Relaxed structures from a DFT study of interstitial H in amorphous In-Ga-Zn oxide (In:Ga:Zn = 1:4:1)

They can include metastable forms and reference structures, such as a clean host or a free molecule. Learned potentials proposed many of the starting structures, and made any amorphous part.

A periodic cell (Ga48HIn12O102Zn12, charge +1), relaxed in r2SCAN:
175
Lattice="13.0809 0 0 0 13.0809 0 0 0 13.0809" pbc="T T T"
O 4.454 8.379 0.028
O 5.484 1.275 0.111
Ga 1.358 10.971 0.123
O 2.025 12.735 0.132
Zn 3.906 0.115 0.26
O 9.06 1.912 0.476
O 1.441 7.164 0.728
O 9.348 8.584 0.66
O 0.087 1.881 0.936
O 3.324 3.729 0.879
Ga 4.905 4.692 1.022
O 4.593 11.386 1.14
O 7.95 12.802 1.244
O 6.448 3.858 1.409
O 9.237 5.161 1.35
O 11.918 8.51 1.447
Zn 6.541 11.45 1.386
O 12.44 5.799 1.526
O 0.022 11.83 1.543
Ga 11.32 12.156 1.485
Ga 1.133 0.391 1.592
In 6.793 1.732 1.59
Ga 5.001 7.955 1.698
O 1.946 10.124 1.705
O 6.801 8.303 1.817
O 4.537 6.196 2.083
Ga 9.764 1.997 2.219
Ga 10.873 5.129 2.205
Ga 0.353 7.379 2.22
Ga 10.288 9.075 2.182
O 2.878 1.169 2.265
Ga 2.688 3.015 2.417
O 11.11 3.265 2.374
O 10.397 10.868 2.416
O 10.603 0.435 2.479
Ga 3.566 10.617 2.483
Zn 7.786 4.484 2.607
Ga 12.719 2.474 2.746
Zn 8.955 12.127 2.8
Zn 0.446 10.311 2.975
O 8.234 2.463 3.069
O 1.056 3.582 3.051
O 4.305 9.006 3.082
O 5.818 0.864 3.183
O 0.306 0.84 3.268
O 7.12 10.834 3.342
Ga 7.415 8.986 3.384
O 1.732 6.417 3.512
Ga 4.094 0.397 3.575
Ga 3.478 5.851 3.572
O 9.206 8.556 3.572
O 3.722 3.967 3.668
O 0.185 8.472 3.705
O 3.486 11.799 3.849
O 10.726 5.73 3.942
O 7.771 5.619 4.098
Zn 9.2 6.866 4.48
Zn 0.804 4.62 4.625
O 0.005 11.247 4.62
O 8.627 12.678 4.596
Zn 7.172 1.446 4.715
Ga 0.043 13.076 4.871
O 4.435 6.518 4.992
O 6.663 8.55 5.023
O 3.86 1.417 5.149
O 6.325 3.213 5.091
O 12.248 3.471 5.148
Ga 1.111 7.575 5.077
Ga 7.164 11.589 5.066
Ga 4.508 3.138 5.177
In 4.515 8.648 5.161
O 11.533 0.704 5.533
Ga 7.457 4.587 5.55
Ga 10.916 4.684 5.46
O 2.518 8.622 5.723
O 6.133 12.928 5.704
Ga 9.784 0.376 5.793
O 1.005 5.924 5.949
O 1.09 0.81 6.149
O 8.649 1.747 6.157
Ga 0.104 10.283 6.178
O 9.216 4.34 6.257
O 9.038 7.431 6.389
O 3.744 4.157 6.53
O 7.823 10.59 6.511
Ga 4.658 0.444 6.594
O 0.152 8.492 6.641
Ga 7.683 8.717 6.58
Ga 4.658 5.755 6.654
O 11.552 5.789 6.812
In 12.617 2.167 6.877
O 6.481 5.434 6.877
O 4.749 9.803 6.912
O 1.411 11.145 7.128
O 11.74 10.533 7.332
Ga 3.221 10.705 7.415
Ga 9.177 2.884 7.516
O 3.482 12.499 7.479
O 9.761 12.608 7.457
O 0.838 3.67 7.65
Ga 0.27 5.444 7.628
Ga 10.216 6.705 7.646
Zn 2.032 8.207 7.613
O 4.943 1.898 7.693
Ga 1.55 12.961 7.767
O 4.132 6.909 7.945
Ga 8.201 11.755 7.97
In 2.901 3.103 8.148
O 12.608 0.394 8.226
O 10.867 2.573 8.23
O 6.989 8.143 8.185
Ga 11.388 12.065 8.157
Zn 12.188 8.946 8.364
In 7.418 6.139 8.579
O 1.604 6.589 8.584
O 6.907 12.82 8.609
Ga 6.477 1.505 8.662
O 7.746 2.896 8.655
O 2.049 1.378 8.821
O 10.509 8.109 8.82
In 5.022 8.753 8.844
O 9.398 5.572 8.889
O 2.859 9.56 8.887
O 12.452 5.808 9.308
O 8.714 10.594 9.295
Ga 3.257 6.257 9.576
O 3.314 4.396 9.751
O 0.384 8.859 9.803
O 1.582 12.09 9.78
In 11.403 1.25 9.854
Ga 9.459 9.038 10.008
O 11.137 12.195 9.978
O 6.473 5.352 10.159
Ga 0.542 7.022 10.201
O 5.446 10.154 10.266
Ga 1.549 10.286 10.293
O 5.97 1.94 10.431
O 4.549 7.376 10.447
Ga 1.685 0.701 10.515
Zn 7.065 3.555 10.455
In 10.861 5.374 10.498
In 7.292 10.767 10.837
H 3.79 1.699 10.994
O 0.068 1.498 11.069
O 8.035 8.727 11.115
O 9.802 1.319 11.171
O 2.099 6.551 11.172
O 10.767 9.564 11.225
O 2.933 1.849 11.431
Ga 5.702 6.399 11.465
Ga 11.487 11.237 11.47
Ga 5.985 0.509 11.581
O 4.589 12.414 11.597
O 7.628 12.71 11.556
O 8.475 4.129 11.7
In 2.985 4.02 11.812
O 9.854 6.53 11.845
O 12.491 6.739 11.753
O 11.346 3.662 11.862
O 2.491 9.925 11.917
O 0.121 10.812 11.858
Ga 9.695 2.861 12.111
In 4.597 10.357 12.189
O 4.684 5.146 12.333
Ga 12.928 2.748 12.401
O 0.966 4.205 12.376
Zn 2.694 7.91 12.481
In 11.091 8.062 12.624
Ga 9.009 0.138 12.666
O 7.035 6.737 12.741
Ga 8.546 5.655 12.775
O 10.587 12.186 12.844
O 6.767 10.232 12.901
Ga 0.443 5.847 13.01
Ga 7.639 8.569 13.04

A periodic cell (Ga48HIn12O102Zn12, charge +1), relaxed in HSE06:
175
Lattice="13.0809 0 0 0 13.0809 0 0 0 13.0809" pbc="T T T"
O 4.431 8.387 0.048
O 5.502 1.254 0.109
Ga 1.369 10.989 0.12
Zn 3.935 0.078 0.246
O 2.05 12.739 0.155
O 9.087 1.899 0.462
O 1.425 7.157 0.742
O 9.338 8.573 0.66
O 0.1 1.886 0.899
O 3.319 3.72 0.894
Ga 4.892 4.69 1.037
O 4.607 11.369 1.135
O 7.953 12.804 1.241
O 6.424 3.849 1.432
O 9.234 5.157 1.363
Zn 6.556 11.437 1.375
O 12.433 5.781 1.531
O 11.893 8.476 1.45
O 0.026 11.838 1.528
Ga 11.325 12.149 1.475
Ga 1.144 0.397 1.591
In 6.779 1.73 1.596
Ga 4.991 7.951 1.707
O 1.953 10.142 1.701
O 6.789 8.292 1.818
O 4.522 6.194 2.095
Ga 9.763 1.984 2.207
Ga 10.866 5.117 2.219
Ga 0.335 7.363 2.224
Ga 10.275 9.067 2.178
O 2.86 1.184 2.3
Ga 2.681 3.022 2.439
O 11.105 3.253 2.376
O 10.403 10.857 2.393
O 10.598 0.423 2.462
Ga 3.575 10.618 2.478
Zn 7.78 4.474 2.616
Ga 12.726 2.475 2.684
Zn 8.965 12.12 2.795
O 8.231 2.449 3.046
Zn 0.459 10.314 2.974
O 1.041 3.578 3.055
O 4.307 9.01 3.088
O 0.281 0.847 3.242
O 5.803 0.884 3.182
O 7.13 10.825 3.342
Ga 7.403 8.98 3.381
O 1.725 6.403 3.526
Ga 4.089 0.406 3.586
Ga 3.471 5.85 3.591
O 9.192 8.548 3.561
O 3.706 3.969 3.695
O 0.193 8.469 3.694
O 3.497 11.804 3.832
O 10.716 5.714 3.955
O 7.773 5.605 4.114
Zn 9.195 6.866 4.484
Zn 0.767 4.616 4.636
O 0.022 11.265 4.611
O 8.645 12.652 4.596
Zn 7.164 1.45 4.715
Ga 0.032 0.014 4.853
O 4.429 6.518 5.008
O 6.65 8.558 5.021
O 6.32 3.22 5.105
Ga 1.106 7.574 5.075
Ga 7.178 11.583 5.063
O 3.871 1.417 5.161
Ga 4.506 3.137 5.197
O 12.228 3.491 5.205
In 4.507 8.644 5.161
O 11.532 0.701 5.537
Ga 10.898 4.697 5.493
Ga 7.448 4.59 5.57
O 2.52 8.604 5.714
O 6.137 12.918 5.685
Ga 9.788 0.363 5.788
O 0.97 5.933 5.954
O 1.077 0.825 6.132
O 8.661 1.738 6.138
Ga 0.126 10.304 6.165
O 9.203 4.332 6.279
O 9.025 7.443 6.393
O 7.816 10.586 6.517
Ga 4.684 0.449 6.599
O 3.75 4.155 6.553
O 0.161 8.517 6.626
Ga 7.663 8.716 6.581
Ga 4.652 5.759 6.671
O 11.528 5.816 6.831
In 12.614 2.171 6.883
O 6.472 5.435 6.895
O 4.735 9.778 6.918
O 1.44 11.16 7.104
O 11.77 10.563 7.314
Ga 3.236 10.713 7.43
O 9.764 12.596 7.45
Ga 9.177 2.857 7.507
O 3.5 12.502 7.466
Ga 0.25 5.462 7.637
Zn 2.039 8.205 7.606
O 4.967 1.895 7.692
O 0.816 3.687 7.669
Ga 10.2 6.741 7.659
Ga 1.574 12.974 7.726
O 4.109 6.904 7.958
Ga 8.207 11.748 7.973
Ga 11.402 12.083 8.143
O 12.617 0.409 8.222
O 10.861 2.553 8.226
In 2.866 3.144 8.159
O 6.963 8.13 8.177
Zn 12.198 8.968 8.34
In 7.406 6.144 8.589
O 1.585 6.599 8.59
O 6.913 12.817 8.591
Ga 6.482 1.495 8.667
O 7.764 2.867 8.658
O 2.064 1.39 8.782
O 10.509 8.157 8.805
O 9.386 5.629 8.915
In 5.01 8.739 8.851
O 2.859 9.567 8.887
O 12.435 5.838 9.317
O 8.706 10.603 9.31
Ga 3.232 6.268 9.595
In 11.404 1.245 9.845
O 3.281 4.406 9.774
O 0.381 8.886 9.797
O 1.601 12.103 9.764
Ga 9.481 9.066 10.017
O 11.162 12.193 9.965
O 6.482 5.33 10.157
Ga 0.529 7.054 10.203
O 5.455 10.117 10.278
Ga 1.551 10.305 10.294
O 5.989 1.921 10.437
Zn 7.091 3.537 10.448
O 4.566 7.349 10.444
Ga 1.681 0.719 10.466
In 10.86 5.386 10.5
In 7.288 10.748 10.844
O 0.076 1.522 11.033
H 3.798 1.689 10.981
O 8.064 8.732 11.119
O 9.817 1.313 11.161
O 2.083 6.601 11.166
O 10.782 9.568 11.247
O 2.936 1.847 11.396
Ga 5.702 6.361 11.461
Ga 11.502 11.244 11.464
Ga 6.008 0.493 11.581
O 4.628 12.385 11.596
O 7.642 12.685 11.559
O 8.479 4.112 11.72
O 11.351 3.662 11.835
In 2.993 3.994 11.827
O 12.489 6.756 11.763
O 0.141 10.85 11.846
O 9.868 6.505 11.869
O 2.494 9.944 11.915
Ga 9.709 2.85 12.1
In 4.601 10.337 12.188
O 4.675 5.13 12.345
Ga 12.938 2.761 12.368
O 0.977 4.218 12.37
Zn 2.67 7.93 12.503
In 11.074 8.055 12.631
Ga 9.017 0.131 12.666
O 7.042 6.726 12.722
Ga 8.549 5.64 12.785
O 10.597 12.186 12.836
O 6.766 10.21 12.896
Ga 0.433 5.852 13.009
Ga 7.638 8.555 13.033

A periodic cell (Ga48HIn12O102Zn12, charge -1), relaxed in r2SCAN:
175
Lattice="13.0809 0 0 0 13.0809 0 0 0 13.0809" pbc="T T T"
Ga 7.589 8.465 0.051
O 4.418 8.387 0.177
Ga 1.24 10.865 0.234
O 2.113 12.501 0.289
O 9.518 1.811 0.367
O 9.32 8.487 0.674
O 0.362 1.738 0.823
O 1.436 7.079 0.768
O 3.365 3.655 1.155
Ga 4.807 4.784 1.204
O 4.666 11.183 1.265
O 7.878 12.823 1.265
O 9.245 5.146 1.366
O 11.892 8.436 1.421
Zn 6.553 11.383 1.416
O 6.334 3.867 1.485
O 12.466 5.725 1.507
Ga 11.301 12.153 1.462
In 6.653 1.721 1.583
O 13.067 11.726 1.593
Ga 1.363 0.3 1.704
Ga 4.925 7.928 1.849
O 1.876 9.952 1.771
O 6.758 8.159 1.887
Ga 9.829 1.948 2.149
Ga 10.9 5.065 2.164
Ga 0.322 7.332 2.212
Ga 10.282 9.045 2.16
O 11.179 3.213 2.35
O 4.527 6.189 2.38
O 10.38 10.832 2.376
Ga 12.837 2.459 2.466
Ga 3.489 10.555 2.504
O 10.544 0.347 2.567
O 2.882 1.139 2.558
Zn 7.762 4.493 2.568
Ga 2.769 2.959 2.724
Zn 8.938 12.101 2.789
O 8.255 2.46 2.931
Zn 0.388 10.281 3.044
O 0.18 0.795 3.134
O 1.048 3.563 3.07
O 4.274 8.998 3.219
O 5.765 0.973 3.292
O 7.279 10.714 3.261
Ga 7.424 8.862 3.405
O 1.72 6.363 3.611
O 9.228 8.525 3.564
O 0.128 8.411 3.706
Ga 4.111 0.256 3.799
Ga 3.452 5.733 3.827
O 3.206 11.772 3.801
O 10.747 5.736 3.871
O 7.698 5.708 4.016
O 3.611 3.873 4.111
Zn 9.227 6.832 4.426
Zn 7.282 1.644 4.556
Zn 0.737 4.671 4.593
O 8.533 12.648 4.629
Ga 12.959 0.033 4.748
O 13.055 11.277 4.67
O 6.27 3.303 4.979
Ga 7.211 11.369 5.002
Ga 1.082 7.606 5.103
O 6.617 8.587 5.065
O 12.224 3.564 5.236
O 4.366 6.513 5.212
In 4.49 8.665 5.282
O 3.683 1.19 5.417
Ga 10.894 4.767 5.429
O 5.691 12.243 5.351
Ga 7.325 4.718 5.478
O 11.446 0.72 5.559
Ga 4.6 2.837 5.673
Ga 9.715 0.335 5.804
O 2.497 8.631 5.756
O 0.959 0.985 5.901
O 0.921 5.962 5.995
O 8.568 1.72 6.121
O 9.147 4.397 6.067
O 8.995 7.417 6.286
Ga 0.449 10.492 6.273
O 7.866 10.464 6.53
Ga 2.478 0.33 6.742
Ga 7.606 8.569 6.667
O 0.208 8.671 6.658
Ga 4.574 5.703 6.833
O 11.433 5.921 6.762
O 1.907 11.513 6.772
In 12.547 2.214 6.85
O 3.781 4.032 6.885
O 6.413 5.409 6.924
Ga 5.483 13.054 6.939
O 5.524 1.814 7.129
O 4.761 9.72 7.13
Ga 9.16 3.01 7.319
O 9.817 12.511 7.438
Ga 0.095 5.62 7.637
Ga 10.093 6.809 7.633
O 12.24 10.816 7.571
Zn 2.075 8.224 7.656
Ga 3.369 10.823 7.711
O 3.945 12.561 7.751
O 0.523 3.806 7.863
Ga 8.283 11.63 7.943
O 10.762 2.595 8.063
O 4.043 6.909 8.081
O 6.998 12.944 8.101
O 7.012 7.876 8.265
Zn 12.166 9.018 8.298
Ga 11.447 12.222 8.272
O 12.56 0.63 8.366
O 2.15 1.386 8.352
In 2.479 3.403 8.402
Ga 6.732 1.789 8.516
O 7.804 3.275 8.504
O 1.522 6.624 8.623
O 10.393 8.34 8.618
In 7.32 5.575 8.783
O 9.358 5.678 8.889
In 5.145 8.627 8.956
O 2.676 9.649 8.957
O 12.236 6.177 9.204
O 8.601 10.544 9.334
Ga 0.97 0.577 9.556
Ga 3.151 6.346 9.736
In 11.086 1.564 9.932
O 3.211 4.502 9.934
O 0.233 8.951 9.863
Ga 9.402 8.982 10.007
O 5.981 1.763 10.142
O 11.107 12.319 10.054
Ga 0.434 7.145 10.224
O 1.769 12.152 10.187
O 5.31 10.165 10.335
O 6.177 5.12 10.374
In 10.825 5.348 10.42
Ga 1.454 10.289 10.419
O 4.528 7.409 10.564
O 12.979 1.479 10.807
O 9.3 1.296 10.948
In 7.22 10.551 10.925
O 8.003 8.589 11.125
O 10.991 3.463 11.164
O 1.985 6.777 11.18
O 10.681 9.546 11.242
Zn 6.385 3.337 11.344
Ga 6.098 0.465 11.442
O 2.384 1.895 11.527
Ga 11.391 11.248 11.492
O 7.608 12.459 11.474
Ga 5.591 6.367 11.61
Zn 2.909 0.046 11.696
O 9.818 6.464 11.826
O 12.451 6.634 11.777
O 4.683 12.476 11.751
Ga 9.425 2.837 11.935
O 8.156 4.102 11.879
O 0.02 10.766 11.92
H 4.896 3.064 12.044
In 3.237 3.799 11.972
O 2.442 9.914 12.004
Ga 0.71 2.334 12.204
O 1.074 4.159 12.32
In 4.537 10.382 12.366
Ga 8.854 0.179 12.616
Zn 2.701 7.891 12.596
In 11.056 7.996 12.603
O 6.795 1.661 12.657
O 4.352 5.537 12.664
Ga 8.524 5.631 12.802
O 7 6.686 12.796
O 10.497 12.204 12.847
Ga 0.498 5.751 12.982
O 6.76 10.114 12.968

A periodic cell (Ga48HIn12O102Zn12, charge -1), relaxed in HSE06:
175
Lattice="13.0809 0 0 0 13.0809 0 0 0 13.0809" pbc="T T T"
Ga 7.593 8.464 0.037
O 4.403 8.385 0.178
Ga 1.255 10.887 0.232
O 2.114 12.522 0.289
O 9.516 1.803 0.358
O 9.316 8.491 0.664
O 0.358 1.749 0.815
O 1.419 7.076 0.777
O 3.352 3.659 1.161
Ga 4.798 4.774 1.209
O 4.674 11.172 1.245
O 7.889 12.813 1.26
O 9.242 5.154 1.38
O 11.868 8.413 1.42
Zn 6.561 11.372 1.406
O 6.32 3.861 1.509
O 12.454 5.719 1.517
Ga 11.309 12.147 1.457
In 6.659 1.726 1.583
O 13.074 11.74 1.587
Ga 1.357 0.318 1.695
Ga 4.921 7.922 1.842
O 1.89 9.984 1.77
O 6.75 8.156 1.879
Ga 9.83 1.94 2.136
Ga 10.892 5.06 2.18
Ga 0.295 7.333 2.205
Ga 10.269 9.04 2.153
O 11.174 3.208 2.344
O 4.516 6.186 2.374
O 10.391 10.822 2.36
O 10.55 0.344 2.547
Ga 12.835 2.465 2.455
Ga 3.512 10.56 2.498
O 2.869 1.147 2.568
Zn 7.76 4.491 2.574
Ga 2.76 2.966 2.729
Zn 8.951 12.09 2.779
O 8.258 2.447 2.917
Zn 0.403 10.291 3.044
O 0.179 0.806 3.128
O 1.04 3.558 3.077
O 4.281 8.995 3.213
O 5.763 0.985 3.272
O 7.272 10.707 3.264
Ga 7.409 8.861 3.398
O 9.21 8.515 3.546
O 1.724 6.349 3.632
O 0.145 8.412 3.694
Ga 4.115 0.275 3.792
Ga 3.456 5.731 3.83
O 3.274 11.766 3.807
O 10.736 5.723 3.888
O 7.698 5.692 4.036
O 3.608 3.874 4.112
Zn 9.219 6.835 4.432
Zn 7.27 1.648 4.547
Zn 0.726 4.675 4.6
O 8.59 12.591 4.628
Ga 12.969 0.051 4.744
O 13.071 11.297 4.664
O 6.265 3.296 5.005
Ga 7.232 11.367 5.002
Ga 1.086 7.606 5.096
O 6.61 8.59 5.062
O 4.374 6.507 5.215
O 12.213 3.573 5.26
In 4.486 8.652 5.272
O 3.687 1.195 5.418
O 5.756 12.301 5.356
Ga 7.321 4.709 5.495
Ga 10.885 4.771 5.453
O 11.458 0.718 5.563
Ga 4.595 2.837 5.69
Ga 9.733 0.316 5.795
O 2.506 8.609 5.752
O 0.962 0.993 5.908
O 0.881 5.979 6
O 8.577 1.697 6.09
O 9.14 4.38 6.078
O 8.99 7.431 6.293
Ga 0.443 10.513 6.267
O 7.852 10.463 6.541
O 0.219 8.697 6.647
Ga 2.482 0.336 6.743
Ga 7.591 8.572 6.665
Ga 4.569 5.704 6.838
O 11.411 5.918 6.791
O 1.909 11.519 6.76
In 12.546 2.216 6.852
O 3.773 4.035 6.892
O 6.403 5.393 6.937
Ga 5.492 13.062 6.95
O 4.745 9.702 7.121
O 5.509 1.816 7.156
Ga 9.154 2.973 7.302
O 9.819 12.508 7.436
Ga 0.087 5.621 7.648
Ga 10.079 6.828 7.643
O 12.233 10.834 7.557
Zn 2.069 8.226 7.654
Ga 3.365 10.818 7.691
O 3.947 12.551 7.729
O 0.527 3.808 7.857
Ga 8.284 11.636 7.942
O 10.753 2.568 8.053
O 4.027 6.902 8.082
O 7.003 12.952 8.109
O 6.987 7.868 8.249
Zn 12.177 9.037 8.288
Ga 11.449 12.235 8.271
O 12.563 0.638 8.366
O 2.156 1.393 8.354
In 2.473 3.406 8.401
Ga 6.722 1.788 8.532
O 7.81 3.254 8.491
O 1.508 6.63 8.628
O 10.405 8.352 8.623
In 7.316 5.565 8.779
O 9.338 5.712 8.906
In 5.137 8.617 8.948
O 2.669 9.666 8.947
O 12.239 6.162 9.227
O 8.601 10.561 9.338
Ga 0.967 0.589 9.554
Ga 3.14 6.346 9.739
In 11.089 1.572 9.929
O 3.187 4.502 9.935
O 0.239 8.961 9.859
Ga 9.426 9.017 10.008
O 11.136 12.323 10.055
O 5.991 1.752 10.16
Ga 0.428 7.156 10.229
O 1.755 12.165 10.191
O 5.325 10.131 10.339
O 6.196 5.111 10.373
In 10.809 5.354 10.414
Ga 1.46 10.299 10.418
O 4.541 7.385 10.546
O 12.981 1.513 10.791
O 9.318 1.28 10.949
In 7.22 10.548 10.922
O 10.959 3.469 11.135
O 8.036 8.61 11.122
O 1.984 6.799 11.174
O 10.703 9.55 11.25
Zn 6.378 3.329 11.352
Ga 6.101 0.452 11.455
O 2.38 1.903 11.532
Ga 11.412 11.252 11.492
O 7.609 12.448 11.488
Ga 5.594 6.352 11.601
Zn 2.918 0.05 11.691
O 4.686 12.459 11.73
O 9.833 6.44 11.848
O 12.455 6.654 11.789
Ga 9.416 2.824 11.925
O 8.149 4.085 11.914
O 0.034 10.774 11.924
In 3.235 3.798 11.97
O 2.449 9.93 12.001
H 4.875 3.042 12.067
Ga 0.712 2.346 12.199
O 1.075 4.167 12.33
In 4.542 10.37 12.357
Ga 8.867 0.162 12.618
Zn 2.677 7.906 12.608
In 11.044 7.992 12.602
O 6.77 1.65 12.672
O 4.371 5.514 12.66
Ga 8.525 5.623 12.811
O 7.013 6.692 12.77
O 10.51 12.198 12.844
Ga 0.484 5.753 12.988
O 6.755 10.101 12.954

A periodic cell (Ga48In12O102Zn12), relaxed in r2SCAN:
174
Lattice="13.0809 0 0 0 13.0809 0 0 0 13.0809" pbc="T T T"
Ga 7.632 8.531 0.026
O 4.465 8.293 0.127
Ga 1.252 10.862 0.278
O 2.128 12.494 0.327
O 9.259 1.882 0.404
O 9.355 8.508 0.67
O 1.464 7.084 0.793
O 0.364 1.707 0.853
O 3.362 3.732 1.134
Ga 4.914 4.711 1.249
O 4.663 11.133 1.249
O 7.846 12.884 1.248
O 9.298 5.181 1.396
O 11.932 8.469 1.439
Zn 6.535 11.42 1.44
Ga 11.339 12.151 1.483
In 6.717 1.748 1.596
O 12.497 5.758 1.561
O 0.011 11.713 1.637
Ga 1.405 0.305 1.745
O 6.413 3.862 1.672
Ga 4.968 7.946 1.833
O 1.891 9.934 1.801
O 6.789 8.213 1.876
Ga 9.841 1.978 2.146
Ga 10.941 5.082 2.205
Ga 10.309 9.063 2.163
O 11.212 3.219 2.3
O 4.519 6.192 2.281
Ga 0.369 7.361 2.253
O 10.362 10.857 2.357
O 10.563 0.378 2.516
Ga 12.857 2.447 2.5
Ga 3.504 10.552 2.523
O 2.926 1.173 2.557
Zn 7.884 4.501 2.646
Ga 2.788 2.988 2.714
Zn 8.934 12.139 2.77
O 8.319 2.472 3.009
O 1.065 3.575 3.068
Zn 0.409 10.284 3.091
O 0.222 0.79 3.172
O 4.293 8.985 3.217
O 5.822 0.954 3.301
O 7.288 10.755 3.269
Ga 7.454 8.901 3.403
O 1.749 6.384 3.621
O 9.254 8.552 3.568
Ga 4.159 0.285 3.804
Ga 3.491 5.761 3.789
O 0.152 8.423 3.754
O 3.258 11.797 3.8
O 10.774 5.742 3.908
O 3.663 3.904 4.069
O 7.742 5.745 4.057
Zn 9.271 6.871 4.454
Zn 7.308 1.623 4.578
Zn 0.776 4.694 4.599
O 8.595 12.647 4.627
O 0.009 11.274 4.725
Ga 13.017 0.03 4.792
O 6.311 3.29 5.015
Ga 7.255 11.393 5.024
Ga 1.121 7.618 5.141
O 6.662 8.641 5.076
O 12.264 3.59 5.247
O 4.412 6.53 5.18
In 4.531 8.68 5.29
O 3.725 1.21 5.427
O 5.765 12.3 5.409
Ga 7.37 4.71 5.485
Ga 10.926 4.785 5.47
O 11.495 0.744 5.561
Ga 4.642 2.846 5.697
Ga 9.768 0.342 5.8
O 2.542 8.637 5.787
O 1.012 0.992 5.935
O 0.983 5.969 6.022
O 8.598 1.701 6.145
O 9.183 4.394 6.098
O 9.056 7.465 6.307
Ga 0.505 10.493 6.327
O 7.895 10.51 6.577
Ga 7.658 8.611 6.675
O 0.26 8.673 6.717
Ga 2.542 0.332 6.758
Ga 4.614 5.723 6.807
O 11.487 5.952 6.783
O 1.974 11.516 6.787
In 12.59 2.235 6.854
O 3.8 4.061 6.871
O 6.448 5.429 6.905
Ga 5.54 0.011 7.001
O 5.516 1.852 7.204
O 4.809 9.706 7.157
Ga 9.193 2.989 7.333
O 9.868 12.514 7.435
Ga 0.147 5.626 7.654
Ga 10.162 6.868 7.653
Zn 2.129 8.228 7.693
Ga 3.43 10.824 7.739
O 12.345 10.831 7.672
O 3.997 12.565 7.781
O 0.574 3.812 7.888
Ga 8.311 11.696 7.973
O 10.807 2.612 8.08
O 4.117 6.897 8.101
O 7.029 13.012 8.196
O 7.091 7.897 8.277
Ga 11.48 12.234 8.29
O 12.594 0.647 8.366
O 2.213 1.385 8.379
In 2.537 3.402 8.402
Zn 12.223 9.022 8.372
O 7.859 3.29 8.533
Ga 6.719 1.863 8.593
In 7.413 5.606 8.72
O 1.604 6.611 8.668
O 10.419 8.4 8.652
O 9.44 5.71 8.892
In 5.219 8.608 8.978
O 2.713 9.663 8.987
O 12.305 6.196 9.224
O 8.646 10.672 9.412
Ga 1.002 0.556 9.525
Ga 3.224 6.311 9.746
In 11.162 1.601 9.943
O 0.3 8.919 9.93
O 3.285 4.455 9.98
Ga 9.405 9.055 10.025
O 11.164 12.369 10.078
O 5.934 1.916 10.214
O 1.787 12.16 10.224
O 6.286 5.164 10.308
Ga 0.519 7.112 10.267
O 5.359 10.146 10.347
In 10.876 5.387 10.436
Ga 1.495 10.291 10.439
O 4.567 7.376 10.6
O 13.078 1.512 10.796
O 9.394 1.31 11.002
In 7.224 10.711 10.953
O 7.999 8.697 11.135
O 11.034 3.492 11.192
O 2.066 6.679 11.242
O 10.709 9.588 11.252
Zn 6.395 3.471 11.39
Ga 5.949 0.602 11.532
Ga 11.44 11.274 11.495
Ga 5.711 6.373 11.576
O 7.512 12.657 11.575
Zn 2.9 0.032 11.733
O 2.493 1.941 11.694
O 4.661 12.435 11.685
O 9.853 6.502 11.832
O 12.49 6.652 11.801
Ga 9.467 2.881 11.945
In 3.122 3.887 12.034
O 8.178 4.127 11.958
O 2.464 9.904 12.035
O 0.051 10.775 11.95
Ga 0.744 2.308 12.252
O 1.013 4.157 12.368
In 4.567 10.346 12.356
O 4.844 4.991 12.486
Ga 8.935 0.174 12.614
Zn 2.671 7.94 12.615
In 11.101 8.039 12.607
O 6.046 1.962 12.759
Ga 8.58 5.679 12.841
O 7.053 6.734 12.801
O 10.54 12.24 12.854
Ga 0.479 5.764 13.042
O 6.794 10.185 12.974
